Relaxed structures from a DFT study of CH2CH2I adsorbed on Mo(110) precovered with 2.7 CH2CHCH2 per nm²

They can include metastable forms and reference structures, such as a clean host or a free molecule. Learned potentials proposed many of the starting structures, and made any amorphous part.

A slab (C9H15Mo64), relaxed in rev-vdW-DF2 with the first 32 atoms held:
88
Lattice="10.9074 0 0 -3.6358 10.2836 0 0 0 25" pbc="T T F"
Mo 0 0 6
Mo 2.727 0 6
Mo 5.454 0 6
Mo 8.181 0 6
Mo -0.909 2.571 6
Mo 1.818 2.571 6
Mo 4.545 2.571 6
Mo 7.272 2.571 6
Mo -1.818 5.142 6
Mo 0.909 5.142 6
Mo 3.636 5.142 6
Mo 6.363 5.142 6
Mo -2.727 7.713 6
Mo 0 7.713 6
Mo 2.727 7.713 6
Mo 5.454 7.713 6
Mo 0.909 1.285 8.226
Mo 3.636 1.285 8.226
Mo 6.363 1.285 8.226
Mo 9.089 1.285 8.226
Mo 0 3.856 8.226
Mo 2.727 3.856 8.226
Mo 5.454 3.856 8.226
Mo 8.181 3.856 8.226
Mo -0.909 6.427 8.226
Mo 1.818 6.427 8.226
Mo 4.545 6.427 8.226
Mo 7.272 6.427 8.226
Mo -1.818 8.998 8.226
Mo 0.909 8.998 8.226
Mo 3.636 8.998 8.226
Mo 6.363 8.998 8.226
Mo -0.911 2.585 10.449
Mo 4.552 2.564 10.438
Mo 3.638 5.123 10.45
Mo 2.739 0.005 10.469
Mo 5.455 0.002 10.474
Mo 1.821 2.553 10.457
Mo 7.276 2.565 10.467
Mo -1.814 5.149 10.476
Mo 0.911 5.131 10.467
Mo 6.361 5.157 10.469
Mo -2.717 7.699 10.454
Mo -0.014 7.724 10.469
Mo 2.724 7.703 10.454
Mo 5.464 7.722 10.459
Mo -3.632 10.282 10.489
Mo 4.531 10.278 10.468
Mo 0.887 1.347 12.604
Mo 3.638 1.286 12.646
Mo 6.318 1.379 12.644
Mo 8.231 3.821 12.611
Mo 0.012 3.856 12.61
Mo 2.747 3.886 12.63
Mo 5.498 3.857 12.61
Mo -0.899 6.418 12.623
Mo 1.805 6.439 12.589
Mo 7.26 6.402 12.63
Mo 0.965 8.927 12.64
Mo 6.389 8.945 12.601
Mo 3.641 9.027 12.646
Mo 9.103 1.242 12.729
Mo 4.525 6.422 12.697
Mo -1.819 9.033 12.728
C 2.178 0.447 14.376
C 3.078 5.559 14.374
C 5.1 9.846 14.388
C 7.813 1.87 14.525
C 5.564 5.419 14.482
C -0.524 8.428 14.529
H 3.199 0.921 14.642
H 2.97 4.441 14.639
H 4.073 9.386 14.646
H 6.765 1.462 14.715
H 5.499 4.296 14.681
H 0.525 8.845 14.705
H 1.387 1.122 14.799
H 2.194 6.089 14.813
C 4.345 6.145 14.833
H 5.886 9.167 14.813
C 8.88 0.94 14.869
H 6.494 5.801 14.949
C -1.593 9.355 14.867
H 7.889 2.87 14.992
H -0.586 7.432 15.002
H 9.66 1.204 15.587
H 4.351 6.959 15.563
H -2.372 9.092 15.586

A slab (C9H15Mo64), relaxed in rev-vdW-DF2 with the first 32 atoms held:
88
Lattice="10.9074 0 0 -3.6358 10.2836 0 0 0 25" pbc="T T F"
Mo 0 0 6
Mo 2.727 0 6
Mo 5.454 0 6
Mo 8.181 0 6
Mo -0.909 2.571 6
Mo 1.818 2.571 6
Mo 4.545 2.571 6
Mo 7.272 2.571 6
Mo -1.818 5.142 6
Mo 0.909 5.142 6
Mo 3.636 5.142 6
Mo 6.363 5.142 6
Mo -2.727 7.713 6
Mo 0 7.713 6
Mo 2.727 7.713 6
Mo 5.454 7.713 6
Mo 0.909 1.285 8.226
Mo 3.636 1.285 8.226
Mo 6.363 1.285 8.226
Mo 9.089 1.285 8.226
Mo 0 3.856 8.226
Mo 2.727 3.856 8.226
Mo 5.454 3.856 8.226
Mo 8.181 3.856 8.226
Mo -0.909 6.427 8.226
Mo 1.818 6.427 8.226
Mo 4.545 6.427 8.226
Mo 7.272 6.427 8.226
Mo -1.818 8.998 8.226
Mo 0.909 8.998 8.226
Mo 3.636 8.998 8.226
Mo 6.363 8.998 8.226
Mo 9.995 2.566 10.447
Mo -2.718 7.723 10.449
Mo 2.72 7.707 10.447
Mo 2.731 0.006 10.464
Mo 10.887 0.005 10.466
Mo 1.806 2.564 10.462
Mo 4.53 2.57 10.451
Mo 7.287 2.559 10.479
Mo 0.926 5.144 10.47
Mo 6.368 5.128 10.466
Mo 9.086 5.141 10.464
Mo 3.643 5.159 10.462
Mo 0.014 7.716 10.464
Mo 5.456 7.702 10.489
Mo 1.834 10.28 10.458
Mo 4.553 10.272 10.472
Mo 0.949 1.315 12.621
Mo 3.71 1.254 12.611
Mo 6.32 1.327 12.601
Mo -0.01 3.906 12.608
Mo 5.496 3.897 12.633
Mo 8.296 3.864 12.644
Mo 1.791 6.418 12.638
Mo -0.954 6.451 12.618
Mo 4.503 6.463 12.601
Mo -1.788 8.989 12.59
Mo 0.886 8.983 12.603
Mo 3.628 9.012 12.629
Mo 6.459 9.011 12.649
Mo 2.742 3.836 12.69
Mo 7.24 6.446 12.733
Mo 9.089 1.262 12.764
C 7.512 0.39 14.374
C 2.466 2.223 14.387
C 5.787 5.545 14.388
C 1.476 4.51 14.471
C 8.273 5.443 14.526
C 9.944 0.095 14.63
H 1.457 1.762 14.647
H 5.698 4.423 14.637
H 3.72 9.553 14.617
H 0.443 4.073 14.682
H 8.234 4.316 14.707
H 6.125 9.256 14.721
H 6.626 0.938 14.792
H 3.268 1.572 14.821
C 2.58 3.62 14.826
H 4.888 6.062 14.816
C 8.776 0.889 14.914
H 1.525 5.523 14.922
C 7.039 6.137 14.873
H -1.718 5.84 15.002
H -0.048 0.361 15.166
H 3.355 3.923 15.535
H 8.793 1.707 15.638
H 7.028 6.957 15.595

A slab (C9H15Mo64), relaxed in rev-vdW-DF2 with the first 32 atoms held:
88
Lattice="10.9074 0 0 -3.6358 10.2836 0 0 0 25" pbc="T T F"
Mo 0 0 6
Mo 2.727 0 6
Mo 5.454 0 6
Mo 8.181 0 6
Mo -0.909 2.571 6
Mo 1.818 2.571 6
Mo 4.545 2.571 6
Mo 7.272 2.571 6
Mo -1.818 5.142 6
Mo 0.909 5.142 6
Mo 3.636 5.142 6
Mo 6.363 5.142 6
Mo -2.727 7.713 6
Mo 0 7.713 6
Mo 2.727 7.713 6
Mo 5.454 7.713 6
Mo 0.909 1.285 8.226
Mo 3.636 1.285 8.226
Mo 6.363 1.285 8.226
Mo 9.089 1.285 8.226
Mo 0 3.856 8.226
Mo 2.727 3.856 8.226
Mo 5.454 3.856 8.226
Mo 8.181 3.856 8.226
Mo -0.909 6.427 8.226
Mo 1.818 6.427 8.226
Mo 4.545 6.427 8.226
Mo 7.272 6.427 8.226
Mo -1.818 8.998 8.226
Mo 0.909 8.998 8.226
Mo 3.636 8.998 8.226
Mo 6.363 8.998 8.226
Mo -0.896 2.589 10.443
Mo 4.552 2.574 10.443
Mo 2.745 0.005 10.459
Mo 5.461 0 10.47
Mo 10.901 0.002 10.491
Mo 1.83 2.551 10.45
Mo 7.283 2.558 10.482
Mo -1.815 5.148 10.471
Mo 0.916 5.126 10.48
Mo 3.642 5.121 10.46
Mo 6.362 5.149 10.476
Mo -2.718 7.696 10.454
Mo -0.011 7.718 10.474
Mo 2.737 7.698 10.473
Mo 5.473 7.715 10.459
Mo 4.535 10.26 10.453
Mo 0.915 1.317 12.592
Mo 3.632 1.271 12.645
Mo 6.314 1.303 12.618
Mo 0.027 3.842 12.602
Mo 5.542 3.821 12.634
Mo 8.203 3.813 12.631
Mo 2.764 3.874 12.636
Mo -0.897 6.42 12.627
Mo 1.81 6.432 12.6
Mo 7.268 6.401 12.628
Mo 0.957 8.913 12.631
Mo 3.679 9.021 12.643
Mo 6.393 8.963 12.599
Mo 9.131 1.248 12.727
Mo 4.535 6.421 12.713
Mo -1.819 9.017 12.713
C 2.164 0.412 14.379
C 7.586 0.602 14.417
C 3.092 5.546 14.38
C 5.58 5.434 14.495
C -0.541 8.395 14.51
H 3.187 0.877 14.646
C 8.99 2.685 14.571
H 2.992 4.427 14.644
H 6.648 1.217 14.675
H 8.051 3.305 14.737
H 5.536 4.312 14.698
H 0.505 8.812 14.697
H 1.373 1.087 14.802
H 2.2 6.071 14.812
C 4.351 6.14 14.849
C 8.82 1.264 14.876
C -1.616 9.316 14.856
H 3.821 9.868 14.86
H 6.506 5.83 14.961
H -0.599 7.394 14.977
H -1.057 3.15 15.075
H 9.471 0.771 15.602
H 4.345 6.957 15.575
H -2.391 9.049 15.578

A slab (C9H15Mo64), relaxed in rev-vdW-DF2 with the first 32 atoms held:
88
Lattice="10.9074 0 0 -3.6358 10.2836 0 0 0 25" pbc="T T F"
Mo 0 0 6
Mo 2.727 0 6
Mo 5.454 0 6
Mo 8.181 0 6
Mo -0.909 2.571 6
Mo 1.818 2.571 6
Mo 4.545 2.571 6
Mo 7.272 2.571 6
Mo -1.818 5.142 6
Mo 0.909 5.142 6
Mo 3.636 5.142 6
Mo 6.363 5.142 6
Mo -2.727 7.713 6
Mo 0 7.713 6
Mo 2.727 7.713 6
Mo 5.454 7.713 6
Mo 0.909 1.285 8.226
Mo 3.636 1.285 8.226
Mo 6.363 1.285 8.226
Mo 9.089 1.285 8.226
Mo 0 3.856 8.226
Mo 2.727 3.856 8.226
Mo 5.454 3.856 8.226
Mo 8.181 3.856 8.226
Mo -0.909 6.427 8.226
Mo 1.818 6.427 8.226
Mo 4.545 6.427 8.226
Mo 7.272 6.427 8.226
Mo -1.818 8.998 8.226
Mo 0.909 8.998 8.226
Mo 3.636 8.998 8.226
Mo 6.363 8.998 8.226
Mo 8.178 7.694 10.449
Mo 2.736 0.021 10.462
Mo 5.449 0.002 10.47
Mo -0.904 2.588 10.451
Mo 1.813 2.558 10.46
Mo 4.534 2.569 10.459
Mo 7.273 2.568 10.469
Mo -1.813 5.148 10.469
Mo 0.91 5.139 10.472
Mo 3.634 5.131 10.456
Mo 6.355 5.161 10.478
Mo -0.025 7.727 10.484
Mo 2.729 7.695 10.452
Mo 5.454 7.723 10.45
Mo -3.625 10.278 10.49
Mo 4.526 10.28 10.456
Mo 0.883 1.331 12.613
Mo 3.6 1.291 12.648
Mo 6.327 1.396 12.635
Mo 8.223 3.828 12.61
Mo -0.007 3.858 12.606
Mo 2.731 3.883 12.639
Mo 5.497 3.858 12.62
Mo 7.246 6.408 12.609
Mo 1.768 6.475 12.606
Mo 0.975 9.004 12.603
Mo 3.651 9.044 12.639
Mo 6.375 8.969 12.589
Mo 9.106 1.252 12.713
Mo -0.866 6.438 12.661
Mo 4.508 6.423 12.71
Mo -1.868 9.012 12.735
C 3.047 5.571 14.38
C -0.273 9.737 14.39
C 5.115 9.872 14.385
C 7.834 1.896 14.511
C 5.524 5.403 14.508
H 2.932 4.452 14.638
C -1.618 7.621 14.601
H 0.687 9.149 14.646
H 4.088 9.415 14.646
H 6.787 1.491 14.709
H 5.439 4.28 14.694
H -0.66 7.021 14.735
H 3.468 0.477 14.831
H 2.163 6.106 14.814
C 4.314 6.14 14.85
H 5.904 9.194 14.806
C 8.903 0.968 14.858
C -1.476 9.045 14.881
H 7.911 2.9 14.972
H 6.451 5.767 14.987
H -2.452 7.146 15.132
H 9.685 1.234 15.572
H 4.325 6.962 15.57
H -2.131 9.537 15.605

A slab (C11H19IMo64), relaxed in rev-vdW-DF2 with the first 32 atoms held:
95
Lattice="10.9074 0 0 -3.6358 10.2836 0 0 0 25" pbc="T T F"
Mo 0 0 6
Mo 2.727 0 6
Mo 5.454 0 6
Mo 8.181 0 6
Mo -0.909 2.571 6
Mo 1.818 2.571 6
Mo 4.545 2.571 6
Mo 7.272 2.571 6
Mo -1.818 5.142 6
Mo 0.909 5.142 6
Mo 3.636 5.142 6
Mo 6.363 5.142 6
Mo -2.727 7.713 6
Mo 0 7.713 6
Mo 2.727 7.713 6
Mo 5.454 7.713 6
Mo 0.909 1.285 8.226
Mo 3.636 1.285 8.226
Mo 6.363 1.285 8.226
Mo 9.089 1.285 8.226
Mo 0 3.856 8.226
Mo 2.727 3.856 8.226
Mo 5.454 3.856 8.226
Mo 8.181 3.856 8.226
Mo -0.909 6.427 8.226
Mo 1.818 6.427 8.226
Mo 4.545 6.427 8.226
Mo 7.272 6.427 8.226
Mo -1.818 8.998 8.226
Mo 0.909 8.998 8.226
Mo 3.636 8.998 8.226
Mo 6.363 8.998 8.226
Mo 1.833 2.559 10.419
Mo 7.247 2.58 10.427
Mo -0.009 7.72 10.434
Mo 5.479 7.717 10.427
Mo 4.544 2.558 10.478
Mo 9.991 2.573 10.471
Mo 0.904 5.143 10.473
Mo 3.634 5.146 10.451
Mo 6.367 5.142 10.484
Mo -1.821 5.151 10.451
Mo 2.723 7.718 10.472
Mo 8.173 7.728 10.49
Mo -3.624 10.282 10.478
Mo -0.909 10.282 10.492
Mo 1.804 10.28 10.466
Mo 4.548 10.282 10.487
Mo 0.901 1.297 12.645
Mo 9.061 1.315 12.585
Mo 3.571 1.385 12.637
Mo 0.05 3.837 12.58
Mo 5.502 3.832 12.604
Mo 2.723 3.919 12.632
Mo -0.903 6.387 12.636
Mo 1.796 6.436 12.643
Mo 4.474 6.437 12.63
Mo 7.149 6.415 12.612
Mo 0.925 8.988 12.649
Mo 3.678 8.954 12.593
Mo 6.358 1.239 12.731
Mo 8.224 3.842 12.72
Mo -1.758 8.917 12.663
Mo 6.399 9.031 12.783
C 10.318 0.56 14.395
C -1.236 4.737 14.375
C 3.007 5.593 14.406
C 2.395 9.82 14.372
C 7.179 4.825 14.523
H 0.407 1.098 14.638
C 5.009 1.783 14.555
H 3.068 4.463 14.606
H -1.13 5.857 14.639
H 4.089 5.946 14.587
H 1.378 9.326 14.633
H 3.988 1.295 14.708
H 7.189 5.937 14.707
C 7.82 8.677 14.652
H -2.107 9.25 14.741
H 9.502 1.196 14.817
H -0.342 4.214 14.806
H 3.199 9.168 14.802
C 6.121 0.91 14.874
C 8.42 4.136 14.857
C 6.659 9.482 14.93
H 6.276 4.434 15.021
H 4.998 2.754 15.07
H 7.896 7.734 15.199
C 2.215 6.159 15.538
H 6.875 1.187 15.616
H 8.442 3.332 15.598
H 2.172 7.249 15.571
H 1.225 5.714 15.669
H 5.91 9.177 15.664
I 3.21 5.7 17.548

A slab (C11H19IMo64), relaxed in rev-vdW-DF2 with the first 32 atoms held:
95
Lattice="10.9074 0 0 -3.6358 10.2836 0 0 0 25" pbc="T T F"
Mo 0 0 6
Mo 2.727 0 6
Mo 5.454 0 6
Mo 8.181 0 6
Mo -0.909 2.571 6
Mo 1.818 2.571 6
Mo 4.545 2.571 6
Mo 7.272 2.571 6
Mo -1.818 5.142 6
Mo 0.909 5.142 6
Mo 3.636 5.142 6
Mo 6.363 5.142 6
Mo -2.727 7.713 6
Mo 0 7.713 6
Mo 2.727 7.713 6
Mo 5.454 7.713 6
Mo 0.909 1.285 8.226
Mo 3.636 1.285 8.226
Mo 6.363 1.285 8.226
Mo 9.089 1.285 8.226
Mo 0 3.856 8.226
Mo 2.727 3.856 8.226
Mo 5.454 3.856 8.226
Mo 8.181 3.856 8.226
Mo -0.909 6.427 8.226
Mo 1.818 6.427 8.226
Mo 4.545 6.427 8.226
Mo 7.272 6.427 8.226
Mo -1.818 8.998 8.226
Mo 0.909 8.998 8.226
Mo 3.636 8.998 8.226
Mo 6.363 8.998 8.226
Mo 4.563 2.56 10.422
Mo 9.974 2.58 10.428
Mo 0.904 5.152 10.446
Mo -2.713 7.709 10.444
Mo 2.724 7.719 10.441
Mo 0.004 0.001 10.485
Mo 8.163 -0.001 10.468
Mo 1.81 2.57 10.465
Mo 7.271 2.564 10.486
Mo -1.81 5.133 10.481
Mo 3.631 5.145 10.469
Mo 6.353 5.151 10.465
Mo -0.005 7.728 10.49
Mo 5.439 7.737 10.458
Mo -0.896 10.277 10.476
Mo 1.82 10.28 10.492
Mo 0.876 1.312 12.584
Mo 3.629 1.292 12.64
Mo 6.295 1.383 12.639
Mo 2.755 3.821 12.55
Mo 8.186 3.867 12.625
Mo -1.009 6.417 12.61
Mo 1.818 6.381 12.632
Mo 7.236 6.464 12.592
Mo 6.399 8.967 12.585
Mo 9.083 1.248 12.726
Mo 0.03 3.84 12.706
Mo 5.45 3.923 12.651
Mo 4.531 6.402 12.674
Mo 0.973 8.914 12.666
Mo 3.652 8.982 12.655
Mo -1.781 9.039 12.791
C 2.14 0.565 14.396
C 1.499 4.717 14.363
C 5.12 9.833 14.37
C 7.733 1.798 14.546
C -0.994 4.827 14.509
H 3.136 1.105 14.634
C 5.141 5.357 14.625
H 1.619 5.836 14.631
H 4.115 9.323 14.641
H 6.711 1.308 14.694
H 5.377 4.242 14.711
H -0.969 5.943 14.691
C -0.355 8.684 14.657
H 0.625 9.26 14.743
H 1.324 1.202 14.817
C 0.241 4.131 14.846
H 2.382 4.18 14.793
H 7.234 6.114 14.78
H 5.937 9.192 14.79
C 8.841 0.923 14.871
C -1.516 9.489 14.936
H 9.012 4.451 15.022
H 7.715 2.766 15.068
H 4.203 5.465 15.196
H -0.278 7.742 15.206
C 6.228 6.135 15.257
H 9.597 1.206 15.609
H 0.253 3.329 15.589
H 5.958 7.136 15.6
H -2.26 9.187 15.677
I 6.965 5.187 17.272

A slab (C11H19IMo64), relaxed in rev-vdW-DF2 with the first 32 atoms held:
95
Lattice="10.9074 0 0 -3.6358 10.2836 0 0 0 25" pbc="T T F"
Mo 0 0 6
Mo 2.727 0 6
Mo 5.454 0 6
Mo 8.181 0 6
Mo -0.909 2.571 6
Mo 1.818 2.571 6
Mo 4.545 2.571 6
Mo 7.272 2.571 6
Mo -1.818 5.142 6
Mo 0.909 5.142 6
Mo 3.636 5.142 6
Mo 6.363 5.142 6
Mo -2.727 7.713 6
Mo 0 7.713 6
Mo 2.727 7.713 6
Mo 5.454 7.713 6
Mo 0.909 1.285 8.226
Mo 3.636 1.285 8.226
Mo 6.363 1.285 8.226
Mo 9.089 1.285 8.226
Mo 0 3.856 8.226
Mo 2.727 3.856 8.226
Mo 5.454 3.856 8.226
Mo 8.181 3.856 8.226
Mo -0.909 6.427 8.226
Mo 1.818 6.427 8.226
Mo 4.545 6.427 8.226
Mo 7.272 6.427 8.226
Mo -1.818 8.998 8.226
Mo 0.909 8.998 8.226
Mo 3.636 8.998 8.226
Mo 6.363 8.998 8.226
Mo 2.713 0.015 10.434
Mo 2.711 7.706 10.445
Mo 4.548 10.28 10.435
Mo 10.884 0.011 10.471
Mo 1.789 2.573 10.461
Mo 4.539 2.594 10.475
Mo 7.283 2.562 10.462
Mo 9.984 2.595 10.479
Mo -1.81 5.142 10.454
Mo 0.918 5.134 10.474
Mo 6.373 5.117 10.459
Mo 3.645 5.156 10.452
Mo -2.725 7.714 10.477
Mo -0.013 7.709 10.463
Mo 5.447 7.716 10.481
Mo 1.831 10.276 10.451
Mo 0.932 1.288 12.611
Mo 3.603 1.27 12.561
Mo 6.349 1.276 12.594
Mo -0.066 3.923 12.646
Mo 4.535 6.41 12.571
Mo 7.272 6.395 12.601
Mo 1.833 6.478 12.638
Mo 6.371 9.009 12.643
Mo 0.889 9.098 12.578
Mo 9.127 1.32 12.722
Mo 5.423 3.784 12.654
Mo 8.133 3.868 12.728
Mo -0.87 6.486 12.658
Mo -1.794 8.977 12.669
Mo 3.651 8.989 12.696
Mo 2.712 3.888 12.754
C 2.513 2.118 14.391
C 3.23 7.389 14.407
C 2.405 9.747 14.444
H 3.392 1.406 14.622
C 9.415 3.005 14.604
C 4.119 4.008 14.645
H 2.183 6.965 14.643
H 4.943 3.236 14.745
H -0.499 3.541 14.721
H -0.795 6.854 14.728
C -1.105 7.951 14.665
H 1.344 9.431 14.658
H 1.596 1.664 14.835
C 3.421 8.779 14.839
H 6.169 0.482 14.874
C 9.472 1.56 14.883
C 2.787 3.469 14.898
C 8.246 3.816 14.938
H 3.974 6.723 14.887
H -0.178 8.47 14.971
I 6.76 7.59 15.062
H 4.356 4.904 15.224
H 10.434 1.185 15.254
H 8.455 4.812 15.339
H 8.64 1.176 15.493
H 7.445 3.291 15.471
H 2.127 3.932 15.635
H 4.197 9.035 15.563
C -2.066 8.195 15.788
H -2.201 9.255 16.038
H -1.934 7.584 16.694

A slab (C11H19IMo64), relaxed in rev-vdW-DF2 with the first 32 atoms held:
95
Lattice="10.9074 0 0 -3.6358 10.2836 0 0 0 25" pbc="T T F"
Mo 0 0 6
Mo 2.727 0 6
Mo 5.454 0 6
Mo 8.181 0 6
Mo -0.909 2.571 6
Mo 1.818 2.571 6
Mo 4.545 2.571 6
Mo 7.272 2.571 6
Mo -1.818 5.142 6
Mo 0.909 5.142 6
Mo 3.636 5.142 6
Mo 6.363 5.142 6
Mo -2.727 7.713 6
Mo 0 7.713 6
Mo 2.727 7.713 6
Mo 5.454 7.713 6
Mo 0.909 1.285 8.226
Mo 3.636 1.285 8.226
Mo 6.363 1.285 8.226
Mo 9.089 1.285 8.226
Mo 0 3.856 8.226
Mo 2.727 3.856 8.226
Mo 5.454 3.856 8.226
Mo 8.181 3.856 8.226
Mo -0.909 6.427 8.226
Mo 1.818 6.427 8.226
Mo 4.545 6.427 8.226
Mo 7.272 6.427 8.226
Mo -1.818 8.998 8.226
Mo 0.909 8.998 8.226
Mo 3.636 8.998 8.226
Mo 6.363 8.998 8.226
Mo 1.832 2.573 10.412
Mo 7.259 2.567 10.432
Mo 0.002 7.706 10.434
Mo 5.466 7.722 10.435
Mo 0.018 0.001 10.464
Mo 2.737 -0.001 10.47
Mo 8.182 0 10.495
Mo 4.546 2.558 10.474
Mo 9.997 2.572 10.476
Mo -1.82 5.149 10.451
Mo 0.911 5.14 10.484
Mo 3.629 5.141 10.463
Mo 6.364 5.139 10.481
Mo 2.724 7.704 10.484
Mo 8.174 7.722 10.48
Mo 1.823 10.268 10.471
Mo 0.919 1.285 12.625
Mo 3.567 1.334 12.589
Mo 9.086 1.312 12.583
Mo 0.052 3.827 12.587
Mo 5.512 3.84 12.603
Mo -0.912 6.362 12.625
Mo 7.153 6.415 12.62
Mo 4.496 6.458 12.643
Mo -1.772 8.894 12.631
Mo 0.898 8.998 12.625
Mo 6.335 1.228 12.743
Mo 8.217 3.831 12.707
Mo 2.763 3.895 12.65
Mo 1.813 6.433 12.676
Mo 3.72 8.973 12.67
Mo 6.415 9.02 12.774
C 4.717 0.368 14.35
C 10.429 0.539 14.388
C -1.284 4.715 14.38
C 3.076 5.565 14.413
C 7.119 4.743 14.488
C 7.139 0.079 14.634
H 0.552 1.016 14.616
H -1.189 5.831 14.646
H 4.093 6.042 14.645
C 7.824 8.6 14.618
H 0.917 9.531 14.604
H 3.211 4.484 14.723
H 7.071 5.845 14.718
H -2.071 9.118 14.712
H 3.328 9.241 14.745
H 3.827 0.924 14.756
H 9.683 1.232 14.835
C 8.378 4.081 14.841
H -0.385 4.194 14.803
H 1.51 7.089 14.838
C 5.97 0.87 14.896
H 6.212 4.28 14.933
C 6.705 9.459 14.915
H 8.027 0.36 15.199
H 7.86 7.651 15.16
C 2.027 6.193 15.268
H 5.978 1.694 15.615
H 8.408 3.272 15.576
H 1.294 5.485 15.666
H 5.952 9.179 15.657
I 2.867 7.204 17.137

A slab (C9H15Mo64), relaxed in rev-vdW-DF2 with the first 32 atoms held:
88
Lattice="10.9074 0 0 -3.6358 10.2836 0 0 0 25" pbc="T T F"
Mo 0 0 6
Mo 2.727 0 6
Mo 5.454 0 6
Mo 8.181 0 6
Mo -0.909 2.571 6
Mo 1.818 2.571 6
Mo 4.545 2.571 6
Mo 7.272 2.571 6
Mo -1.818 5.142 6
Mo 0.909 5.142 6
Mo 3.636 5.142 6
Mo 6.363 5.142 6
Mo -2.727 7.713 6
Mo 0 7.713 6
Mo 2.727 7.713 6
Mo 5.454 7.713 6
Mo 0.909 1.285 8.226
Mo 3.636 1.285 8.226
Mo 6.363 1.285 8.226
Mo 9.089 1.285 8.226
Mo 0 3.856 8.226
Mo 2.727 3.856 8.226
Mo 5.454 3.856 8.226
Mo 8.181 3.856 8.226
Mo -0.909 6.427 8.226
Mo 1.818 6.427 8.226
Mo 4.545 6.427 8.226
Mo 7.272 6.427 8.226
Mo -1.818 8.998 8.226
Mo 0.909 8.998 8.226
Mo 3.636 8.998 8.226
Mo 6.363 8.998 8.226
Mo 1.836 2.571 10.43
Mo 7.25 2.578 10.428
Mo -0.013 7.723 10.432
Mo 5.467 7.708 10.443
Mo 2.725 -0.001 10.487
Mo 8.182 0.001 10.484
Mo 4.554 2.562 10.484
Mo 9.989 2.574 10.468
Mo 0.903 5.148 10.466
Mo 3.637 5.144 10.454
Mo 6.371 5.131 10.489
Mo -1.821 5.151 10.453
Mo 2.716 7.718 10.465
Mo 8.172 7.73 10.486
Mo -3.626 10.28 10.474
Mo 1.804 10.278 10.469
Mo 0.894 1.298 12.639
Mo 9.053 1.321 12.583
Mo 3.568 1.369 12.632
Mo 0.065 3.837 12.59
Mo 2.701 3.903 12.61
Mo 5.431 3.882 12.622
Mo -0.908 6.397 12.627
Mo 1.83 6.414 12.598
Mo 7.162 6.425 12.607
Mo 4.484 6.464 12.612
Mo 3.687 8.937 12.604
Mo 0.916 8.989 12.642
Mo 6.348 1.245 12.727
Mo 8.214 3.849 12.714
Mo -1.753 8.917 12.662
Mo 6.398 9.04 12.787
C 10.323 0.568 14.391
C -1.232 4.749 14.363
C 2.386 9.811 14.361
C 7.181 4.835 14.519
H 0.408 1.111 14.633
C 5 1.774 14.554
H -1.119 5.868 14.627
C 7.827 8.686 14.649
H 1.377 9.306 14.627
H 3.978 1.288 14.703
H 7.186 5.948 14.701
H -2.098 9.259 14.736
H 9.502 1.205 14.805
H -0.332 4.234 14.792
H 3.19 9.15 14.784
C 6.113 0.899 14.868
C 8.426 4.149 14.85
C 6.667 9.492 14.93
H 6.275 4.441 15.009
H 4.989 2.747 15.063
H 7.905 7.741 15.191
H 6.874 1.176 15.603
H 8.45 3.341 15.586
H 5.918 9.188 15.665
